Relaxed surfaces of Cr3Si10Mn2Li13F10H (P4/mmm)

Miller indices refer to the conventional cell with roughly a = 3.0 Å, c = 44.1 Å. A slab's termination, or an adsorbate's site, needn't be the most stable one. Unless it was free, the lattice is the bulk crystal's, which may come from another functional.

A (112) slab (15 Cr, 50 F, 5 H, 65 Li, 10 Mn and 50 Si atoms), relaxed in r2SCAN with the first 73 atoms held:
195
Lattice="4.1937 0 0 0 44.3045 0 0 0 24.5985" pbc="T T F"
F 0 23.506 10.397
Li 2.097 23.508 10.397
Si 2.097 1.961 10.455
Cr 0 3.177 10.571
Li 0 25.433 10.58
F 2.097 25.433 10.58
Si 2.097 4.388 10.686
Si 0 5.744 10.815
F 0 27.359 10.764
Li 2.097 27.36 10.764
Mn 2.097 6.856 10.92
Li 0 29.285 10.947
F 2.097 29.287 10.947
Si 0 8.263 11.054
F 0 31.209 11.13
Li 2.097 31.215 11.13
Li 2.097 9.757 11.196
Li 0 33.158 11.315
Li 0 11.7 11.381
F 2.097 11.706 11.381
Si 2.097 34.652 11.457
F 0 13.628 11.564
Li 2.097 13.63 11.564
Mn 0 36.059 11.591
Li 0 15.555 11.747
F 2.097 15.556 11.748
Si 2.097 37.172 11.697
Si 0 38.527 11.825
F 0 17.482 11.931
Li 2.097 17.482 11.931
Cr 2.097 39.738 11.941
Li 0 19.407 12.114
F 2.097 19.409 12.114
Si 0 40.954 12.056
Si 2.097 42.297 12.184
H 0 21.358 12.299
Li 2.097 21.358 12.299
Cr 0 43.511 12.299
Si 2.097 0.419 12.415
Si 0 1.763 12.542
Li 0 23.31 12.485
F 2.097 23.307 12.485
Cr 2.097 2.979 12.658
F 0 25.235 12.668
Li 2.097 25.235 12.668
Si 0 4.189 12.773
Si 2.097 5.545 12.902
Li 0 27.162 12.851
F 2.097 27.161 12.851
Mn 0 6.658 13.008
F 0 29.089 13.034
Li 2.097 29.086 13.034
Si 2.097 8.065 13.142
Li 0 31.017 13.218
F 2.097 31.011 13.217
Li 0 9.559 13.284
Li 2.097 32.959 13.402
F 0 11.507 13.469
Li 2.097 11.501 13.468
Si 0 34.453 13.544
Li 0 13.432 13.652
F 2.097 13.429 13.652
Mn 2.097 35.861 13.678
F 0 15.357 13.835
Li 2.097 15.357 13.835
Si 0 36.973 13.784
Si 2.097 38.329 13.913
Li 0 17.284 14.018
F 2.097 17.283 14.018
Cr 0 39.54 14.028
Si 2.097 40.755 14.144
F 0 19.211 14.201
Li 2.097 19.208 14.201
Li 0 33.932 6.694
Si 2.097 35.344 7.153
Li 0 12.309 7.358
F 2.097 12.276 7.365
Si 2.097 37.635 7.457
F 0 14.126 7.611
Li 2.097 14.114 7.641
Mn 0 36.425 7.584
Si 0 38.902 7.562
Si 0 41.372 7.735
F 2.097 15.996 7.8
Cr 2.097 40.108 7.767
Li 0 16.001 7.855
Si 2.097 42.693 7.877
F 0 17.89 7.979
Li 2.097 17.892 8.035
Si 2.097 0.883 8.145
Cr 0 43.926 8.107
Si 0 2.191 8.244
Li 0 19.781 8.199
F 2.097 19.796 8.154
H 0 21.734 8.216
Li 2.097 21.734 8.305
F 2.097 23.679 8.433
Cr 2.097 3.417 8.522
Si 0 4.642 8.541
Li 0 23.7 8.478
F 0 25.615 8.592
Li 2.097 25.611 8.648
Si 2.097 5.932 8.671
Li 0 27.531 8.825
F 2.097 27.538 8.775
Si 2.097 8.272 8.854
Mn 0 7.1 8.994
Li 0 9.847 8.972
F 0 29.452 8.962
Li 2.097 29.45 9.004
Li 2.097 33.312 9.044
Li 2.097 11.927 9.214
Li 0 31.323 9.182
F 2.097 31.377 9.181
F 0 11.799 9.251
Si 0 34.893 9.405
Mn 2.097 36.289 9.543
Li 0 13.847 9.574
F 2.097 13.826 9.599
Si 0 37.399 9.613
Si 2.097 38.729 9.708
F 0 15.763 9.793
Li 2.097 15.772 9.777
Cr 0 39.956 9.82
Si 2.097 41.176 9.902
Li 0 17.696 9.962
F 2.097 17.69 9.973
Si 0 42.496 10.023
F 0 19.624 10.143
Li 2.097 19.63 10.129
Cr 2.097 43.719 10.167
Si 0 0.642 10.259
Li 0 21.568 10.286
H 2.097 21.565 10.294
Li 0 21.149 14.312
H 2.097 21.151 14.305
Si 0 42.075 14.34
Cr 2.097 43.302 14.432
F 0 23.092 14.456
Li 2.097 23.087 14.47
Si 0 0.221 14.576
Li 0 25.02 14.636
F 2.097 25.026 14.626
Si 2.097 1.54 14.696
Cr 0 2.76 14.779
Li 2.097 26.945 14.822
F 0 26.954 14.806
Si 2.097 3.988 14.89
Si 0 5.317 14.986
Li 0 28.87 15.025
F 2.097 28.89 14.999
Mn 2.097 6.427 15.056
Si 0 7.823 15.194
F 0 30.918 15.347
F 2.097 11.339 15.418
Li 0 11.393 15.416
Li 2.097 30.79 15.384
Li 2.097 9.405 15.554
F 0 13.264 15.637
Li 2.097 13.267 15.595
Li 0 32.869 15.627
Mn 0 35.617 15.604
Si 2.097 34.445 15.745
Li 0 15.186 15.774
F 2.097 15.179 15.823
Si 2.097 36.785 15.928
F 0 17.101 16.007
Li 2.097 17.106 15.951
Li 0 19.017 16.12
Si 0 38.075 16.058
Cr 2.097 39.299 16.076
F 2.097 19.038 16.165
Li 2.097 20.983 16.294
H 0 20.983 16.383
Li 0 22.936 16.4
F 2.097 22.921 16.445
Si 0 40.526 16.354
Si 2.097 41.834 16.454
Cr 0 43.096 16.491
F 0 24.826 16.62
Li 2.097 24.825 16.563
Si 2.097 0.024 16.722
Li 0 26.715 16.744
Cr 2.097 2.609 16.831
F 2.097 26.72 16.798
Si 0 1.345 16.864
Si 0 3.815 17.036
Mn 0 6.291 17.015
F 0 28.59 16.987
Li 2.097 28.603 16.957
Si 2.097 5.082 17.142
Li 0 30.408 17.241
F 2.097 30.44 17.234
Si 2.097 7.372 17.446
Li 0 8.784 17.904

A (112) slab (15 Cr, 50 F, 5 H, 65 Li, 10 Mn and 50 Si atoms), relaxed in r2SCAN with the first 83 atoms held:
195
Lattice="4.1937 0 0 0 44.3045 0 0 0 26.434" pbc="T T F"
Si 2.097 42.297 11.014
H 0 21.358 11.13
Li 2.097 21.358 11.13
Cr 0 43.511 11.13
Si 2.097 0.419 11.245
Li 0 23.31 11.315
F 2.097 23.307 11.315
Si 0 1.763 11.373
Cr 2.097 2.979 11.488
F 0 25.235 11.498
Li 2.097 25.235 11.498
Si 0 4.189 11.603
Si 2.097 5.545 11.732
Li 0 27.162 11.681
F 2.097 27.161 11.681
Mn 0 6.658 11.838
F 0 29.089 11.865
Li 2.097 29.086 11.864
Si 2.097 8.065 11.972
Li 0 31.017 12.048
F 2.097 31.011 12.047
Li 0 9.559 12.114
Li 2.097 32.959 12.233
F 0 11.507 12.299
Li 2.097 11.501 12.299
Si 0 34.453 12.375
Li 0 13.432 12.482
F 2.097 13.429 12.482
Mn 2.097 35.861 12.509
Si 0 36.973 12.614
F 0 15.357 12.665
Li 2.097 15.357 12.665
Si 2.097 38.329 12.743
Li 0 17.284 12.848
F 2.097 17.283 12.848
Cr 0 39.54 12.858
F 0 19.211 13.032
Li 2.097 19.208 13.031
Si 2.097 40.755 12.974
Si 0 42.099 13.102
Li 0 21.16 13.217
H 2.097 21.16 13.217
Cr 2.097 43.312 13.217
Si 0 0.221 13.332
F 0 23.109 13.402
Li 2.097 23.111 13.403
Si 2.097 1.564 13.46
Cr 0 2.78 13.576
Li 0 25.036 13.586
F 2.097 25.036 13.586
Si 2.097 3.991 13.691
Si 0 5.347 13.82
F 0 26.963 13.769
Li 2.097 26.963 13.769
Mn 2.097 6.459 13.926
Li 0 28.888 13.952
F 2.097 28.89 13.952
Si 0 7.867 14.059
F 0 30.812 14.135
Li 2.097 30.818 14.135
Li 2.097 9.36 14.201
Li 0 32.761 14.32
Li 0 11.303 14.386
F 2.097 11.309 14.387
Si 2.097 34.255 14.462
F 0 13.231 14.569
Li 2.097 13.233 14.57
Mn 0 35.662 14.596
Si 2.097 36.775 14.702
Li 0 15.158 14.753
F 2.097 15.159 14.753
Si 0 38.13 14.831
F 0 17.085 14.936
Li 2.097 17.085 14.936
Cr 2.097 39.341 14.946
Li 0 19.01 15.119
F 2.097 19.012 15.119
Si 0 40.557 15.061
Si 2.097 41.9 15.189
H 0 20.961 15.304
Li 2.097 20.961 15.304
Cr 0 43.114 15.304
Si 2.097 0.022 15.42
F 2.097 23.915 7.27
Li 0 23.967 7.329
F 0 25.771 7.543
Li 2.097 25.741 7.591
F 2.097 27.633 7.736
Li 0 27.627 7.785
F 0 29.521 7.901
Li 2.097 33.445 7.873
Li 2.097 29.519 7.952
F 2.097 31.471 8.031
Li 0 31.368 8.083
Si 0 35.038 8.144
Si 0 37.37 8.39
Mn 2.097 36.158 8.517
Si 2.097 38.679 8.481
Cr 0 39.894 8.687
Si 2.097 41.172 8.689
Si 0 42.488 8.821
Si 0 0.665 9.088
H 2.097 21.525 9.13
Li 2.097 23.478 9.147
Cr 2.097 43.713 9.073
Si 2.097 1.968 9.194
F 0 23.5 9.218
Li 0 21.638 9.257
Cr 0 3.209 9.443
Si 2.097 4.439 9.457
Li 0 25.469 9.521
F 2.097 25.458 9.53
Si 0 5.741 9.591
F 0 27.399 9.729
Li 2.097 27.393 9.706
Si 0 8.093 9.778
Li 2.097 9.729 9.791
Mn 2.097 6.909 9.916
Li 0 29.325 9.891
F 2.097 29.342 9.893
F 0 31.281 10.028
Li 2.097 31.314 10.028
Li 0 33.237 10.155
F 2.097 11.67 10.292
Li 0 11.764 10.361
Si 2.097 34.684 10.366
F 0 13.625 10.495
Li 2.097 13.625 10.54
Mn 0 36.086 10.475
Si 2.097 37.19 10.529
Si 0 38.519 10.624
Li 0 15.543 10.73
F 2.097 15.537 10.676
Cr 2.097 39.746 10.742
Si 0 40.967 10.822
F 0 17.452 10.86
Li 2.097 17.456 10.917
Li 0 19.319 11.139
F 2.097 19.356 11.104
Li 0 23.001 15.295
F 2.097 22.963 15.33
Li 2.097 24.864 15.517
Si 0 1.353 15.612
F 0 24.868 15.574
Cr 2.097 2.574 15.692
Li 0 26.776 15.704
Si 0 3.8 15.81
F 2.097 26.782 15.758
Si 2.097 5.13 15.905
F 0 28.695 15.939
Li 2.097 28.694 15.894
Mn 0 6.233 15.959
Si 2.097 7.636 16.068
Li 0 30.555 16.073
F 2.097 30.65 16.142
Li 0 9.082 16.279
F 0 11.038 16.406
Li 2.097 11.006 16.406
Li 0 12.995 16.543
F 2.097 12.978 16.541
Mn 2.097 35.411 16.518
Li 2.097 32.591 16.643
F 0 14.921 16.705
Li 2.097 14.927 16.728
Si 0 34.227 16.656
Si 0 36.579 16.843
Li 0 16.85 16.913
F 2.097 16.862 16.904
Si 2.097 37.881 16.977
Cr 0 39.111 16.991
F 0 18.82 17.216
Li 0 20.682 17.178
Si 2.097 40.352 17.24
Li 2.097 18.842 17.287
H 2.097 20.795 17.304
Si 0 41.654 17.346
Cr 2.097 42.911 17.361
Si 0 44.136 17.613
Si 2.097 1.148 17.745
Cr 0 2.426 17.747
Mn 2.097 6.162 17.917
Si 2.097 3.64 17.954
Si 0 4.95 18.044
Si 0 7.282 18.29
F 2.097 10.849 18.403
Li 0 10.952 18.351
F 0 12.799 18.533
Li 2.097 12.801 18.482
Li 2.097 8.875 18.561
Li 0 14.692 18.649
F 2.097 14.686 18.698
Li 2.097 16.579 18.843
F 0 16.548 18.891
Li 0 18.352 19.105
F 2.097 18.405 19.165

A (001) slab (3 Cr, 10 F, 1 H, 13 Li, 2 Mn and 10 Si atoms), relaxed in r2SCAN with the first 29 atoms held:
39
Lattice="2.9654 0 0 0 2.9654 0 0 0 56.4341" pbc="T T F"
Si 0 0 12.534
Cr 1.483 1.483 13.75
Si 0 0 14.971
Si 1.483 1.483 16.321
Cr 0 0 17.539
Si 1.483 1.483 18.758
Si 0 0 20.108
Cr 1.483 1.483 21.329
Si 0 0 22.545
Si 1.483 1.483 23.907
Mn 0 0 25.024
Si 1.483 1.483 26.438
Li 0 0 27.939
F 0 0 29.896
Li 1.483 1.483 29.89
Li 0 0 31.829
F 1.483 1.483 31.827
F 0 0 33.763
Li 1.483 1.483 33.763
Li 0 0 35.698
F 1.483 1.483 35.698
F 0 0 37.634
Li 1.483 1.483 37.632
Li 0 0 39.592
H 1.483 1.483 39.592
F 0 0 41.55
Li 1.483 1.483 41.552
Li 0 0 43.486
F 1.483 1.483 43.486
Li 0 0 7.094
Si 1.483 1.483 8.648
Mn 0 0 10.053
Si 1.483 1.483 11.172
F 0 0 45.425
Li 1.483 1.483 45.423
Li 0 0 47.369
F 1.483 1.483 47.355
F 0 0 49.313
Li 1.483 1.483 49.251

A (110) slab (15 Cr, 50 F, 5 H, 65 Li, 10 Mn and 50 Si atoms), relaxed in r2SCAN:
195
Lattice="4.1937 0 0 0 44.1056 0 0 0 22.6674" pbc="T T F"
Li 0 10.282 6.944
Li 0 33.823 6.944
Si 2.097 1.247 6.981
Si 0 2.559 6.968
Si 0 5.036 7.038
Si 0 39.07 7.038
Si 0 41.547 6.968
Si 2.097 42.859 6.981
Cr 0 0 7.087
Cr 2.097 3.813 7.12
Si 2.097 6.333 7.084
Si 2.097 8.668 7.064
Si 2.097 35.438 7.064
Si 2.097 37.773 7.084
Cr 2.097 40.293 7.12
Mn 0 7.527 7.339
F 0 12.247 7.282
Li 2.097 12.355 7.349
F 2.097 14.227 7.35
H 2.097 22.053 7.295
F 2.097 29.879 7.35
Li 2.097 31.75 7.349
F 0 31.859 7.282
Mn 0 36.578 7.339
Li 0 14.223 7.403
F 0 16.159 7.374
Li 2.097 16.167 7.427
Li 0 18.109 7.433
F 2.097 18.105 7.379
Li 2.097 20.039 7.426
F 0 20.06 7.379
Li 0 22.053 7.385
F 0 24.046 7.379
Li 2.097 24.067 7.426
Li 0 25.996 7.433
F 2.097 26.001 7.379
F 0 27.946 7.374
Li 2.097 27.939 7.427
Li 0 29.882 7.403
Si 0 1.222 9.14
Si 0 42.884 9.14
Cr 2.097 0 9.166
Si 2.097 2.526 9.152
Cr 0 3.742 9.185
Si 2.097 4.962 9.194
Si 0 6.277 9.23
Li 2.097 10.235 9.234
Li 2.097 33.87 9.234
Si 0 37.828 9.23
Si 2.097 39.144 9.194
Cr 0 40.364 9.185
Si 2.097 41.58 9.152
Mn 2.097 7.382 9.291
Si 0 8.779 9.332
Li 0 12.171 9.283
F 2.097 12.204 9.278
F 0 14.163 9.343
Li 0 20.075 9.347
H 0 22.053 9.347
Li 2.097 22.053 9.347
Li 0 24.03 9.347
F 0 29.943 9.343
Li 0 31.934 9.283
F 2.097 31.902 9.278
Si 0 35.327 9.332
Mn 2.097 36.724 9.291
Li 2.097 14.176 9.351
Li 0 16.138 9.355
F 2.097 16.137 9.371
F 0 18.104 9.373
Li 2.097 18.105 9.361
F 2.097 20.075 9.362
F 2.097 24.03 9.362
F 0 26.002 9.373
Li 2.097 26 9.361
Li 0 27.968 9.355
F 2.097 27.969 9.371
Li 2.097 29.93 9.351
Cr 0 0 11.334
Si 2.097 1.217 11.334
Si 0 2.501 11.334
Cr 2.097 3.722 11.334
Si 0 4.932 11.334
Si 2.097 6.256 11.334
Mn 0 7.366 11.334
Si 2.097 8.778 11.334
Li 0 10.301 11.334
F 0 12.218 11.334
Li 2.097 12.177 11.334
F 2.097 14.147 11.334
Li 0 14.154 11.334
F 0 16.125 11.334
Li 2.097 16.132 11.334
Li 0 18.106 11.334
F 2.097 18.104 11.334
F 0 20.077 11.334
Li 2.097 20.072 11.334
Li 0 22.053 11.334
H 2.097 22.053 11.334
F 0 24.029 11.334
Li 2.097 24.033 11.334
Li 0 26 11.334
F 2.097 26.001 11.334
F 0 27.981 11.334
Li 2.097 27.973 11.334
Li 0 29.952 11.334
F 2.097 29.958 11.334
F 0 31.887 11.334
Li 2.097 31.929 11.334
Li 0 33.805 11.334
Si 2.097 35.327 11.334
Mn 0 36.739 11.334
Si 2.097 37.849 11.334
Si 0 39.173 11.334
Cr 2.097 40.383 11.334
Si 0 41.605 11.334
Si 2.097 42.889 11.334
Si 0 8.779 13.336
F 0 14.163 13.324
Li 2.097 14.176 13.317
Li 0 16.138 13.313
F 2.097 16.137 13.296
F 0 18.104 13.295
Li 2.097 18.105 13.307
Li 0 20.075 13.321
F 2.097 20.075 13.305
H 0 22.053 13.321
Li 2.097 22.053 13.321
Li 0 24.03 13.321
F 2.097 24.03 13.305
F 0 26.002 13.295
Li 2.097 26 13.307
Li 0 27.968 13.313
F 2.097 27.969 13.296
F 0 29.943 13.324
Li 2.097 29.93 13.317
Si 0 35.327 13.336
Si 0 6.277 13.437
Mn 2.097 7.382 13.377
Li 2.097 10.235 13.434
Li 0 12.171 13.384
F 2.097 12.204 13.39
Li 0 31.934 13.384
F 2.097 31.902 13.39
Li 2.097 33.87 13.434
Mn 2.097 36.724 13.377
Si 0 37.828 13.437
Cr 2.097 0 13.501
Si 0 1.222 13.528
Si 2.097 2.526 13.515
Cr 0 3.742 13.483
Si 2.097 4.962 13.473
Si 2.097 39.144 13.473
Cr 0 40.364 13.483
Si 2.097 41.58 13.515
Si 0 42.884 13.528
Li 2.097 16.167 15.24
Li 0 18.109 15.234
Li 2.097 20.039 15.242
Li 2.097 24.067 15.242
Li 0 25.996 15.234
Li 2.097 27.939 15.24
Mn 0 7.527 15.329
Li 2.097 12.355 15.319
Li 0 14.223 15.264
F 2.097 14.227 15.318
F 0 16.159 15.293
F 2.097 18.105 15.288
F 0 20.06 15.289
Li 0 22.053 15.282
F 0 24.046 15.289
F 2.097 26.001 15.288
F 0 27.946 15.293
Li 0 29.882 15.264
F 2.097 29.879 15.318
Li 2.097 31.75 15.319
Mn 0 36.578 15.329
F 0 12.247 15.385
H 2.097 22.053 15.373
F 0 31.859 15.385
Cr 2.097 3.813 15.548
Cr 2.097 40.293 15.548
Cr 0 0 15.581
Si 0 5.036 15.63
Si 2.097 6.333 15.583
Si 2.097 8.668 15.604
Si 2.097 35.438 15.604
Si 2.097 37.773 15.583
Si 0 39.07 15.63
Si 2.097 1.247 15.686
Si 0 2.559 15.699
Li 0 10.282 15.723
Li 0 33.823 15.723
Si 0 41.547 15.699
Si 2.097 42.859 15.686

A (111) slab (15 Cr, 50 F, 5 H, 65 Li, 10 Mn and 50 Si atoms), relaxed in r2SCAN with the first 74 atoms held:
195
Lattice="4.1937 0 0 2.0969 44.1554 0 0 0 24.6598" pbc="T T F"
F 2.097 14.072 10.407
Li 4.194 14.075 10.407
Li 2.097 16.006 10.499
F 4.194 16.006 10.499
F 2.097 17.939 10.591
Li 4.194 17.939 10.591
Li 2.097 19.871 10.683
F 4.194 19.873 10.683
H 2.097 21.829 10.776
Li 4.194 21.829 10.776
Li 2.097 23.787 10.869
F 4.194 23.784 10.869
F 2.097 25.718 10.961
Li 4.194 25.718 10.96
Li 2.097 27.652 11.052
F 4.194 27.651 11.052
F 2.097 29.585 11.144
Li 4.194 29.583 11.144
Li 2.097 31.52 11.236
F 4.194 31.514 11.236
Li 4.194 33.469 11.329
Si 2.097 34.968 11.4
Mn 4.194 36.38 11.467
Si 2.097 37.496 11.52
Si 4.194 38.857 11.585
Cr 2.097 40.071 11.643
Si 4.194 41.291 11.701
Si 2.097 42.639 11.765
Cr 4.194 43.857 11.823
Si 4.194 0.919 11.881
Si 2.097 2.267 11.945
Cr 4.194 3.486 12.003
Si 2.097 4.701 12.061
Si 4.194 6.062 12.125
Mn 2.097 7.178 12.178
Si 4.194 8.59 12.245
Li 2.097 10.089 12.317
F 2.097 12.044 12.41
Li 4.194 12.038 12.409
Li 2.097 13.975 12.501
F 4.194 13.972 12.501
F 2.097 15.907 12.593
Li 4.194 15.906 12.593
Li 2.097 17.84 12.685
F 4.194 17.84 12.685
F 2.097 19.774 12.777
Li 4.194 19.771 12.777
Li 2.097 21.729 12.87
H 4.194 21.729 12.87
F 2.097 23.685 12.963
Li 4.194 23.687 12.963
Li 2.097 25.618 13.055
F 4.194 25.619 13.055
F 2.097 27.551 13.147
Li 4.194 27.552 13.147
Li 2.097 29.483 13.239
F 4.194 29.486 13.239
F 2.097 31.414 13.331
Li 4.194 31.42 13.331
Li 2.097 33.369 13.423
Si 4.194 34.868 13.495
Mn 2.097 36.28 13.562
Si 4.194 37.397 13.615
Si 2.097 38.757 13.68
Cr 4.194 39.972 13.737
Si 2.097 41.192 13.795
Si 4.194 42.54 13.859
Cr 2.097 43.757 13.917
Si 2.097 0.819 13.975
Si 4.194 2.167 14.039
Cr 2.097 3.387 14.097
Si 4.194 4.602 14.155
Si 2.097 5.962 14.22
Mn 4.194 7.078 14.273
Li 4.194 34.025 6.672
Si 2.097 35.455 7.068
Si 2.097 37.757 7.264
Si 4.194 39.027 7.308
Mn 4.194 36.555 7.447
Si 4.194 41.501 7.359
Si 2.097 42.824 7.437
Cr 2.097 40.24 7.455
Si 4.194 1.171 7.552
Si 2.097 2.498 7.601
Cr 4.194 44.068 7.602
Cr 4.194 3.75 7.813
Si 2.097 4.981 7.786
Si 4.194 6.283 7.886
Li 2.097 10.246 7.923
Si 4.194 8.621 7.972
Mn 2.097 7.465 8.188
F 2.097 12.184 8.326
Li 4.194 12.299 8.389
F 4.194 14.16 8.425
Li 2.097 14.173 8.469
F 2.097 16.092 8.504
Li 4.194 16.111 8.556
Li 2.097 18.036 8.648
F 4.194 18.026 8.596
Li 4.194 19.947 8.743
F 2.097 19.961 8.701
H 4.194 21.923 8.72
Li 2.097 21.925 8.801
F 2.097 23.877 8.888
Li 4.194 23.899 8.931
Li 2.097 25.809 9.018
F 4.194 25.813 8.967
F 2.097 27.739 9.059
Li 4.194 27.732 9.106
Li 2.097 33.515 9.054
Li 2.097 29.656 9.195
F 4.194 29.659 9.154
Li 4.194 31.536 9.286
F 2.097 31.591 9.281
Si 4.194 35.111 9.338
Mn 2.097 36.513 9.411
Si 4.194 37.624 9.428
Si 2.097 38.957 9.46
Cr 4.194 40.189 9.513
Si 2.097 41.412 9.536
Si 4.194 42.737 9.587
Si 2.097 1.044 9.701
Cr 2.097 43.967 9.671
Si 4.194 2.369 9.776
Cr 2.097 3.59 9.866
Si 4.194 4.82 9.932
Si 2.097 6.149 10.028
Mn 4.194 7.249 10.136
Si 2.097 8.654 10.228
Li 4.194 10.131 10.213
Li 2.097 12.087 10.328
F 4.194 12.103 10.331
Si 2.097 8.466 14.287
Li 4.194 9.924 14.419
Li 2.097 11.868 14.46
F 4.194 11.891 14.458
F 2.097 13.842 14.497
Li 4.194 13.866 14.496
Li 2.097 15.804 14.586
F 4.194 15.797 14.568
F 2.097 17.736 14.658
Li 4.194 17.743 14.67
Li 2.097 19.684 14.768
F 4.194 19.678 14.755
H 2.097 21.621 14.854
Li 4.194 21.623 14.855
Li 2.097 23.56 14.948
F 4.194 23.562 14.935
F 2.097 25.5 15.02
Li 4.194 25.497 15.029
Li 2.097 27.427 15.126
F 4.194 27.434 15.11
F 2.097 29.378 15.212
Li 4.194 29.359 15.238
Li 2.097 31.293 15.508
F 4.194 31.421 15.465
Mn 4.194 36.132 15.498
Li 4.194 33.386 15.653
Si 2.097 34.969 15.695
Si 2.097 37.316 15.766
Si 4.194 38.617 15.835
Cr 2.097 39.843 15.79
Si 4.194 41.095 15.982
Si 2.097 42.404 16.025
Cr 4.194 43.66 15.978
Si 4.194 0.752 16.145
Si 2.097 2.06 16.224
Cr 4.194 3.326 16.155
Mn 2.097 7.062 16.201
Si 2.097 4.547 16.316
Si 4.194 5.852 16.365
Li 4.194 11.937 16.402
Li 2.097 13.798 16.446
Si 4.194 8.196 16.532
F 2.097 11.815 16.462
F 4.194 13.794 16.495
Li 4.194 15.729 16.519
F 2.097 15.712 16.568
Li 2.097 17.651 16.604
Li 2.097 9.828 16.714
F 4.194 17.639 16.656
F 2.097 19.569 16.743
Li 4.194 19.558 16.697
Li 2.097 21.523 16.829
H 4.194 21.516 16.913
F 2.097 23.467 16.924
Li 4.194 23.486 16.879
Li 2.097 25.384 16.964
F 4.194 25.386 17.018
F 2.097 27.29 17.11
Li 4.194 27.283 17.058
Li 2.097 29.18 17.183
F 4.194 29.169 17.211
F 2.097 31.029 17.371
Li 4.194 30.997 17.38
